Relaxed surfaces of Cu3Li5Te8Cs8 (Pm)

Miller indices refer to the conventional cell with roughly a = 14.1 Å, b = 9.1 Å, c = 6.5 Å, beta = 103.0°. A slab's termination, or an adsorbate's site, needn't be the most stable one. Unless it was free, the lattice is the bulk crystal's, which may come from another functional.

A (100) slab (8 Cs, 3 Cu, 5 Li and 8 Te atoms), relaxed in r2SCAN+rVV10 with the first 8 atoms held:
24
Lattice="6.3637 0 0 0 9.0237 0 0 0 27.8518" pbc="T T F"
Te 1.722 2.221 12.034
Te 1.722 6.803 12.034
Cs 4.689 0 12.601
Cs 4.762 4.512 12.606
Cs 1.564 0 15.092
Cs 1.582 4.512 15.102
Te 4.612 2.257 15.751
Te 4.612 6.766 15.751
Cs 3.113 2.212 8.13
Cs 3.113 6.812 8.13
Te 6.14 0 8.569
Te 6.055 4.512 8.752
Cu 0.249 2.211 9.887
Cu 0.249 6.812 9.887
Cu 1.118 0 10.79
Li 1.335 4.512 10.807
Li 4.941 0 17.052
Li 4.946 4.512 17.054
Li 6.354 2.254 17.883
Li 6.354 6.769 17.883
Te 0.27 0 19.197
Te 0.281 4.512 19.189
Cs 3.333 2.255 19.882
Cs 3.333 6.769 19.882

A (100) slab (8 Cs, 3 Cu, 5 Li and 8 Te atoms), relaxed in r2SCAN+rVV10 with the first 8 atoms held:
24
Lattice="6.3637 0 0 0 9.0237 0 0 0 27.8361" pbc="T T F"
Te 3.117 0 12.095
Te 3.097 4.512 12.11
Cs 6.152 2.279 12.76
Cs 6.152 6.744 12.76
Cs 3.02 2.22 15.23
Cs 3.02 6.803 15.23
Te 5.98 0 15.775
Te 5.953 4.512 15.882
Cs 4.382 0 7.977
Cs 4.384 4.512 7.967
Te 1.074 2.256 8.663
Te 1.074 6.768 8.663
Li 1.361 0 9.975
Li 1.367 4.512 9.968
Li 2.776 2.257 10.799
Li 2.776 6.766 10.799
Cu 0.183 2.223 17.025
Cu 0.183 6.8 17.025
Cu 1.066 0 17.915
Li 1.301 4.512 17.948
Te 1.601 2.191 19.195
Te 1.601 6.832 19.195
Cs 4.614 0 19.696
Cs 4.704 4.512 19.705

A (001) slab (16 Cs, 6 Cu, 10 Li and 16 Te atoms), relaxed in r2SCAN+rVV10 with the first 24 atoms held:
48
Lattice="9.0237 0 0 0 14.2055 0 0 0 26.3889" pbc="T T F"
Cu 0 10.993 10.63
Li 4.512 10.937 10.81
Li 2.256 3.785 10.867
Li 6.768 3.785 10.867
Te 0 4.942 11.448
Te 4.512 4.961 11.431
Te 2.221 12.059 11.415
Te 6.803 12.059 11.415
Cs 0 0.886 11.847
Cs 4.512 0.892 11.866
Cs 2.22 8.038 11.953
Cs 6.803 8.038 11.953
Cs 0 12.047 14.436
Cs 4.512 12.038 14.509
Cs 2.279 5.013 14.554
Cs 6.744 5.013 14.554
Te 2.257 0.948 14.964
Te 6.766 0.948 14.964
Te 0 8.006 14.963
Te 4.512 8.116 14.956
Li 0 2.113 15.535
Li 4.512 2.106 15.542
Cu 2.236 9.096 15.731
Cu 6.788 9.096 15.731
Cs 0 13.335 8.127
Cs 4.512 13.317 8.172
Cs 2.276 6.374 8.298
Cs 6.748 6.374 8.298
Te 0 9.322 8.578
Te 2.258 2.105 8.72
Te 6.766 2.105 8.72
Te 4.512 9.364 8.676
Li 0 3.261 9.232
Li 4.512 3.261 9.233
Cu 2.209 10.307 9.491
Cu 6.814 10.307 9.491
Cu 0 9.763 16.84
Li 4.512 9.742 17.109
Li 2.261 2.633 17.164
Li 6.762 2.633 17.164
Te 0 3.769 17.705
Te 4.512 3.807 17.691
Te 2.187 10.793 17.732
Te 6.837 10.793 17.732
Cs 0 13.765 18.098
Cs 4.512 13.757 18.117
Cs 2.196 6.738 18.265
Cs 6.828 6.738 18.265

A (20-1) slab (16 Cs, 6 Cu, 10 Li and 16 Te atoms), relaxed in r2SCAN+rVV10 with the first 8 atoms held:
48
Lattice="9.0237 0 0 0 17.1611 0 0 0 25.5977" pbc="T T F"
Cs 0 5.401 12.181
Cs 4.512 5.448 12.238
Cs 2.279 14.114 12.212
Cs 6.744 14.114 12.212
Cs 2.22 0.845 13.397
Cs 6.803 0.845 13.397
Cs 0 9.314 13.36
Cs 4.512 9.332 13.369
Cs 0 5.509 8.173
Cs 4.512 5.545 8.223
Cs 2.267 14.244 8.209
Cs 6.756 14.244 8.209
Li 0 9.157 9.592
Li 4.512 9.16 9.605
Li 4.512 1.968 9.797
Cu 2.213 0.595 9.981
Cu 6.811 0.595 9.981
Cu 0 1.817 9.988
Te 2.186 3.189 9.971
Te 6.837 3.189 9.971
Te 0 11.871 10.006
Te 4.512 11.865 10.022
Te 2.256 7.876 10.147
Te 6.768 7.876 10.147
Li 2.253 10.593 10.133
Li 6.771 10.593 10.133
Te 0 16.414 10.245
Te 4.512 16.527 10.168
Te 2.209 6.977 15.443
Te 6.815 6.977 15.443
Li 4.512 12.892 15.407
Te 0 3.053 15.541
Te 4.512 3.152 15.506
Cu 2.216 4.395 15.512
Cu 6.807 4.395 15.512
Te 2.255 11.612 15.536
Te 6.769 11.612 15.536
Li 0 12.894 15.453
Te 0 15.603 15.542
Te 4.512 15.6 15.465
Cu 0 5.633 15.636
Li 4.512 5.744 15.977
Li 2.262 14.315 16.025
Li 6.762 14.315 16.025
Cs 2.291 0.851 17.377
Cs 6.733 0.851 17.377
Cs 0 9.248 17.38
Cs 4.512 9.35 17.381

A (10-1) slab (16 Cs, 6 Cu, 10 Li and 16 Te atoms), relaxed in r2SCAN+rVV10 with the first 24 atoms held:
48
Lattice="9.0237 0 0 0 14.4102 0 0 0 26.9077" pbc="T T F"
Te 2.257 2.971 11.304
Te 6.766 2.971 11.304
Li 0 4.268 11.313
Li 4.512 4.265 11.323
Cs 2.22 9.664 11.674
Cs 6.803 9.664 11.674
Cs 0 14.353 12.174
Cs 4.512 14.377 12.244
Li 2.256 5.361 12.539
Li 6.768 5.361 12.539
Te 4.512 6.664 12.537
Te 0 6.655 12.561
Te 4.512 11.036 14.347
Te 0 10.939 14.401
Cu 2.236 12.255 14.621
Cu 6.788 12.255 14.621
Cs 0 3.172 14.679
Cs 4.512 3.186 14.693
Cs 2.279 8.065 15.329
Cs 6.744 8.065 15.329
Cu 0 13.362 15.359
Li 4.512 13.389 15.545
Te 2.221 0.253 15.604
Te 6.803 0.253 15.604
Te 0 9.252 8.182
Te 4.512 9.361 8.238
Cu 2.213 10.559 8.449
Cu 6.811 10.559 8.449
Cs 0 1.328 8.465
Cs 4.512 1.354 8.552
Li 4.512 11.915 8.759
Cu 0 11.708 8.931
Cs 2.293 6.645 9.094
Cs 6.731 6.645 9.094
Te 2.189 13.013 9.403
Te 6.835 13.013 9.403
Te 2.259 4.58 17.498
Te 6.765 4.58 17.498
Li 0 5.862 17.774
Li 4.512 5.881 17.763
Cs 2.206 11.143 17.89
Cs 6.817 11.143 17.89
Cs 0 1.798 18.333
Cs 4.512 1.87 18.418
Te 0 8.38 18.621
Te 4.512 8.414 18.591
Li 2.264 7.062 19.008
Li 6.76 7.062 19.008

A (100) slab (16 Cs, 6 Cu, 10 Li and 16 Te atoms), relaxed in r2SCAN+rVV10 with the first 24 atoms held:
48
Lattice="6.3637 0 0 0 9.0237 0 0 0 41.7785" pbc="T T F"
Cs 3.02 2.22 15.23
Cs 3.02 6.803 15.23
Te 5.98 0 15.775
Te 5.953 4.512 15.882
Cu 0.162 2.236 16.993
Cu 0.162 6.788 16.993
Cu 1.155 0 17.877
Li 1.342 4.512 17.856
Te 1.722 2.221 19.074
Te 1.722 6.803 19.074
Cs 4.689 0 19.641
Cs 4.762 4.512 19.646
Cs 1.564 0 22.132
Cs 1.582 4.512 22.142
Te 4.612 2.257 22.791
Te 4.612 6.766 22.791
Li 4.949 0 24.043
Li 4.957 4.512 24.038
Li 0.047 2.256 24.791
Li 0.047 6.768 24.791
Te 0.395 0 26.037
Te 0.375 4.512 26.052
Cs 3.431 2.279 26.702
Cs 3.431 6.744 26.702
Cs 4.331 0 7.839
Cs 4.333 4.512 7.831
Te 1.022 2.256 8.531
Te 1.022 6.768 8.531
Li 1.305 0 9.843
Li 1.309 4.512 9.836
Li 2.748 2.257 10.649
Li 2.748 6.766 10.649
Te 3.089 0 11.937
Te 3.066 4.512 11.952
Cs 6.147 2.277 12.676
Cs 6.147 6.747 12.676
Cs 0.303 2.22 29.27
Cs 0.303 6.804 29.27
Te 3.303 0 29.83
Te 3.277 4.512 30.002
Cu 3.865 2.214 31.108
Cu 3.865 6.81 31.108
Cu 4.752 0 31.978
Li 5 4.512 32.044
Te 5.293 2.183 33.272
Te 5.293 6.841 33.272
Cs 1.943 0 33.771
Cs 2.031 4.512 33.79
